Relaxed crystal structures

HgIn4Se3 (P1), no spin, relaxed in r2SCAN+rVV10:
{"group": "P1", "cell": {"a": 13.145, "b": 12.83, "c": 14.023, "alpha": 67.93, "beta": 103.27, "gamma": 124.35}, "sites": [["Hg", "1a", 0.4906, 0.9252, 0.5963], ["Hg", "1a", 0.2603, 0.7942, 0.1763], ["Hg", "1a", 0.9946, 0.9375, 0.0934], ["Hg", "1a", 0.7572, 0.7811, 0.6586], ["Hg", "1a", 0.9871, 0.4372, 0.0956], ["Hg", "1a", 0.7634, 0.3222, 0.6625], ["Hg", "1a", 0.4941, 0.4271, 0.5961], ["Hg", "1a", 0.2554, 0.2957, 0.1735], ["In", "1a", 0.4835, 0.1504, 0.5948], ["In", "1a", 0.2749, 0.0701, 0.1677], ["In", "1a", 0.0661, 0.0412, 0.8933], ["In", "1a", 0.7085, 0.1667, 0.8635], ["In", "1a", 0.7111, 0.3374, 0.1166], ["In", "1a", 0.5421, 0.9142, 0.1391], ["In", "1a", 0.4783, 0.3015, 0.8044], ["In", "1a", 0.2909, 0.8855, 0.967], ["In", "1a", 0.9692, 0.1526, 0.0951], ["In", "1a", 0.7556, 0.0066, 0.6571], ["In", "1a", 0.5457, -0.0042, 0.396], ["In", "1a", 0.1934, 0.1334, 0.3729], ["In", "1a", 0.241, 0.3324, 0.5921], ["In", "1a", 0.0217, 0.8912, 0.661], ["In", "1a", 0.9596, 0.2865, 0.2998], ["In", "1a", 0.7688, 0.8602, 0.4499], ["In", "1a", 0.9729, 0.6647, 0.085], ["In", "1a", 0.7557, 0.5467, 0.6657], ["In", "1a", 0.551, 0.5017, 0.3963], ["In", "1a", 0.1865, 0.6275, 0.3724], ["In", "1a", 0.2294, 0.8056, 0.5978], ["In", "1a", -0.0011, 0.3561, 0.6763], ["In", "1a", 0.9668, 0.7861, 0.2961], ["In", "1a", 0.7737, 0.3719, 0.4561], ["In", "1a", 0.4674, 0.6538, 0.596], ["In", "1a", 0.2693, 0.5486, 0.1649], ["In", "1a", 0.0595, 0.536, 0.8953], ["In", "1a", 0.7023, 0.6529, 0.8624], ["In", "1a", 0.7207, 0.8452, 0.1035], ["In", "1a", 0.5403, 0.4167, 0.146], ["In", "1a", 0.4809, 0.8118, 0.8058], ["In", "1a", 0.2923, 0.3902, 0.9649], ["Se", "1a", 0.0745, 0.8452, 0.8709], ["Se", "1a", 0.7033, 0.9455, 0.8883], ["Se", "1a", 0.5068, 0.5902, 0.1991], ["Se", "1a", 0.76, 0.1697, 0.0558], ["Se", "1a", 0.3045, 0.6961, 0.9364], ["Se", "1a", 0.4611, 0.0737, 0.8302], ["Se", "1a", 0.5544, 0.8108, 0.3564], ["Se", "1a", 0.1816, 0.9082, 0.3923], ["Se", "1a", 0.01, 0.6351, 0.6997], ["Se", "1a", 0.2477, 0.1191, 0.5691], ["Se", "1a", 0.7947, 0.6753, 0.4287], ["Se", "1a", 0.9501, 0.0605, 0.3275], ["Se", "1a", 0.5532, 0.3077, 0.3653], ["Se", "1a", 0.1811, 0.4079, 0.3894], ["Se", "1a", 0.0247, 0.1465, 0.6941], ["Se", "1a", 0.2118, 0.5864, 0.5741], ["Se", "1a", 0.7881, 0.1767, 0.4345], ["Se", "1a", 0.9461, 0.5559, 0.3208], ["Se", "1a", 0.0697, 0.3383, 0.8772], ["Se", "1a", 0.6927, 0.427, 0.8993], ["Se", "1a", 0.4956, 0.0805, 0.1991], ["Se", "1a", 0.7571, 0.6708, 0.0498], ["Se", "1a", 0.3082, 0.2, 0.9364], ["Se", "1a", 0.4609, 0.5812, 0.8285]]}
